Relaxed point defects in CaSiO3 (P-1)

Each is one defect in a periodic cell, named by the atoms that it adds and removes. Nearby atoms may have rearranged, and its site needn't be the most stable one. Unless it was free, the lattice is the bulk crystal's, which may come from another functional.

One interstitial H atom (Ca12HO36Si12, charge -1), loosely relaxed in r2SCAN:
61
Lattice="-6.2261 -7.1193 0.0084 -7.2751 0.1632 -7.0344 2.3486 -6.9574 -7.0434" pbc="T T T"
O -8.027 -8.537 -12.673
O -9.859 -12.698 -12.465
Ca -5.94 -9.875 -12.35
Si -10.523 -11.223 -12.169
O -5.003 -7.816 -12.249
Si -3.539 -7.188 -12.179
O -9.853 -10.701 -10.798
O -2.712 -7.338 -10.803
Ca -7.96 -12.207 -10.721
O -7.787 -6.534 -10.42
O -6.882 -10.186 -10.268
Ca -8.73 -8.653 -10.294
H -7.085 -4.711 -9.218
Si -6.949 -6.317 -9.005
Si -6.231 -9.565 -8.907
O -4.633 -9.553 -8.872
O -6.343 -2.31 -8.869
O -5.34 -6.108 -8.844
Ca -4.726 -3.934 -8.774
O -6.887 -8.096 -8.697
Ca -11.567 -7.379 -8.674
Ca -3.631 -7.445 -8.679
O -2.416 -5.26 -8.452
O -9.759 -8.929 -8.233
O -1.799 -8.928 -8.225
O -6.82 -10.52 -7.662
O -7.981 -6.125 -7.652
O 0.064 -5.971 -7.718
O -8.524 -3.461 -7.64
Si -9.163 -4.986 -7.405
Si -1.214 -4.927 -7.447
Si -9.924 -8.98 -6.641
Si -1.977 -8.984 -6.628
O -2.658 -10.479 -6.385
O -11.162 -7.895 -6.361
O -4.39 -3.351 -6.395
O -3.229 -7.919 -6.346
O -9.364 -5.032 -5.805
O -1.404 -5.019 -5.85
O -8.712 -8.702 -5.623
Ca -7.484 -6.555 -5.398
Ca 0.456 -6.546 -5.413
O -4.251 -5.736 -5.44
Ca -6.583 -10.015 -5.327
O -4.832 -11.498 -5.168
O -5.652 -7.958 -5.174
O -6.527 -4.408 -5.163
Si -4.18 -7.343 -5.124
Si -4.943 -4.276 -5.142
O -4.266 -3.749 -3.772
O -3.364 -7.477 -3.741
Ca -2.322 -5.26 -3.702
O -8.422 -6.619 -3.274
O -1.345 -3.171 -3.269
Ca -3.189 -1.715 -3.305
Si -7.597 -6.77 -1.891
O -6.121 -6.16 -1.858
Si -0.636 -2.741 -1.873
Ca -5.24 -4.074 -1.694
O -1.348 -1.253 -1.566
O -3.112 -5.4 -1.389

One interstitial H atom (Ca12HO36Si12, atomic moments summing to 0.6 μB), loosely relaxed in r2SCAN:
61
Lattice="-6.2261 -7.1193 0.0084 -7.2751 0.1632 -7.0344 2.3486 -6.9574 -7.0434" pbc="T T T"
O -8.055 -8.491 -12.655
O -9.862 -12.685 -12.464
Ca -5.946 -9.856 -12.377
Si -10.528 -11.21 -12.168
O -5.027 -7.795 -12.215
Si -3.557 -7.177 -12.175
O -9.849 -10.707 -10.789
O -2.726 -7.331 -10.798
Ca -7.964 -12.227 -10.744
O -6.894 -10.2 -10.292
Ca -8.771 -8.68 -10.336
O -7.777 -6.486 -10.305
H -6.94 -4.489 -9.619
Si -6.213 -9.689 -8.916
O -4.627 -9.585 -8.885
Si -6.945 -6.604 -8.919
O -5.454 -6.024 -8.853
O -6.322 -2.413 -8.874
Ca -11.604 -7.407 -8.683
Ca -3.673 -7.445 -8.693
Ca -4.567 -3.919 -8.707
O -6.879 -8.219 -8.611
O -2.454 -5.291 -8.435
O -9.737 -8.89 -8.221
O -1.805 -8.893 -8.225
O -6.813 -10.606 -7.675
O -7.89 -6.044 -7.682
O 0.031 -6.038 -7.687
O -8.51 -3.475 -7.678
Si -9.155 -4.987 -7.421
Si -1.241 -4.993 -7.427
Si -9.921 -8.943 -6.624
Si -1.994 -8.949 -6.628
O -2.649 -10.454 -6.37
O -11.192 -7.896 -6.362
O -3.263 -7.898 -6.367
O -4.343 -3.333 -6.373
O -9.345 -5.045 -5.825
O -1.422 -5.049 -5.829
O -8.707 -8.64 -5.618
Ca -7.467 -6.507 -5.354
Ca 0.455 -6.52 -5.372
O -4.278 -5.725 -5.422
Ca -6.601 -10.012 -5.347
O -4.838 -11.48 -5.17
O -5.674 -7.953 -5.175
O -6.527 -4.355 -5.169
Si -4.203 -7.337 -5.13
Si -4.943 -4.248 -5.131
O -3.374 -7.494 -3.753
O -4.261 -3.737 -3.757
Ca -2.381 -5.266 -3.712
O -8.427 -6.599 -3.253
O -1.333 -3.2 -3.266
Ca -3.193 -1.701 -3.306
Si -7.599 -6.753 -1.874
Si -0.634 -2.718 -1.883
O -6.129 -6.131 -1.829
Ca -5.209 -4.074 -1.672
O -1.299 -1.24 -1.578
O -3.092 -5.446 -1.398

One interstitial H atom (Ca30HO90Si30, charge +1), loosely relaxed in r2SCAN:
151
Lattice="-9.6237 7.1206 0.009 -6.8759 -7.2819 7.0515 6.6253 -0.3258 14.0775" pbc="T T T"
O -3.754 1.914 1.215
Ca -1.912 0.435 1.659
Si -7.281 2.724 1.899
O -9.685 6.193 1.856
O -5.721 -0.523 3.29
Ca -4.734 1.692 3.333
O -6.602 3.24 3.272
Ca -3.838 -1.86 3.722
Ca -5.529 5.246 3.739
O -2.841 0.353 3.773
O -11.576 3.722 3.795
O -3.653 3.721 3.779
O -7.622 -2.761 5.21
Si -9.924 0.202 5.159
Si -2.019 0.21 5.154
O -8.463 0.829 5.216
O -0.547 0.827 5.19
Si -10.89 4.251 5.156
O -9.309 4.34 5.193
Ca -5.879 -4.217 5.335
Ca -6.666 -0.618 5.391
Ca 1.231 -0.635 5.404
Ca -7.533 2.892 5.36
O -9.868 -1.399 5.479
O -1.929 -1.403 5.459
O -13.366 1.52 5.568
O -5.445 1.518 5.642
O -4.789 -2.089 5.847
O -6.507 5.036 5.857
O -9.798 -3.799 6.419
O -10.873 0.773 6.413
O -2.96 0.769 6.39
O -11.492 3.323 6.416
O -3.574 3.322 6.396
Si -12.127 1.82 6.509
Si -4.232 1.816 6.652
Si -12.884 -2.148 7.449
Si -4.964 -2.129 7.443
Si -6.697 4.971 7.455
O -5.602 -3.647 7.71
O -14.141 -1.081 7.726
O -6.238 -1.093 7.712
O 1.661 -1.096 7.711
O -7.378 3.469 7.7
O -12.551 1.706 8.128
H -13.539 1.471 8.158
O -4.424 1.755 8.248
O -11.673 -1.841 8.461
O -3.747 -1.85 8.453
O -5.483 5.262 8.464
O -5.401 -6.007 8.603
O -7.328 1.063 8.644
O 0.653 1.09 8.642
Ca -1.659 -3.143 8.746
Ca -10.411 0.214 8.722
Ca -2.534 0.326 8.721
Ca -3.372 3.905 8.734
Ca -9.553 -3.267 8.76
O -7.762 -4.744 8.906
Si -6.191 -4.565 8.948
O -8.646 -1.201 8.905
O -0.741 -1.13 8.913
Si -7.19 -0.544 8.944
Si 0.734 -0.516 8.949
O -9.584 2.423 8.872
Si -7.989 2.546 8.931
O -1.594 2.462 8.904
Si -0.009 2.568 8.939
Si -15.076 -0.525 8.962
O -5.529 -4.082 10.338
O -6.368 -0.687 10.324
O 1.556 -0.676 10.327
O -7.313 3.06 10.306
O -14.285 -0.652 10.36
Ca -5.396 1.543 10.362
Ca -3.677 -5.587 10.591
O -2.594 -3.565 10.82
Ca -4.482 -2.011 10.78
O -11.405 0.207 10.813
O -3.5 0.201 10.811
O 4.437 0.195 10.809
O -4.319 3.562 10.823
Ca -6.193 5.093 10.773
Si -9.853 -3.046 12.206
Si -1.921 -3.042 12.204
O -8.268 -2.932 12.225
O -0.338 -2.939 12.229
Si -10.586 0.046 12.205
Si -2.668 0.048 12.186
Si 5.261 0.04 12.188
O -9.118 0.662 12.238
O -1.196 0.66 12.222
Si -3.626 4.07 12.192
O -2.04 4.167 12.217
Ca -6.521 -4.384 12.432
Ca -7.32 -0.782 12.43
Ca 0.6 -0.783 12.428
Ca -8.197 2.729 12.419
Ca -0.268 2.72 12.401
O -10.52 -1.567 12.489
O -2.591 -1.567 12.477
O -4.271 5.552 12.498
O -6.088 1.357 12.677
O 1.833 1.358 12.686
O -4.41 -5.771 12.751
O -5.445 -2.245 12.89
O 2.479 -2.241 12.885
O -2.533 -3.962 13.438
O -11.536 0.609 13.434
O -3.6 0.608 13.429
O 4.32 0.604 13.423
O -4.22 3.16 13.439
Si -3.173 -5.466 13.735
Si 3.048 1.647 13.693
Si -4.874 1.653 13.685
Si -5.628 -2.292 14.488
Si 2.294 -2.303 14.48
O 1.635 -3.808 14.734
O -6.906 -1.25 14.744
O -0.049 3.312 14.736
O -6.28 -3.798 14.751
O 1.024 -1.256 14.751
O -3.346 -5.523 15.325
O -5.05 1.602 15.283
O -4.417 -1.989 15.499
O 3.512 -2.015 15.491
O -7.934 0.917 15.684
O 0.001 0.918 15.688
Ca -2.313 -3.368 15.79
Ca -11.109 0.132 15.775
Ca -3.175 0.147 15.754
Ca -3.999 3.76 15.767
O -0.553 -4.83 15.95
O -9.319 -1.317 15.946
O -1.39 -1.307 15.948
O -2.242 2.306 15.946
Si 1.03 -4.724 15.971
Si -7.85 -0.697 15.98
Si 0.083 -0.694 15.986
O 1.715 -4.21 17.344
Ca -6.04 1.371 17.346
Ca -4.327 -5.741 17.43
O -6.204 -4.207 17.367
O -7.021 -0.851 17.357
Ca -5.132 -2.182 17.807
O -3.257 -3.708 17.879
O -4.14 0.053 17.873
O -0.144 -6.619 19.287
Si -2.581 -3.203 19.257
Ca -7.997 -0.984 19.438
O -6.092 -2.399 19.931
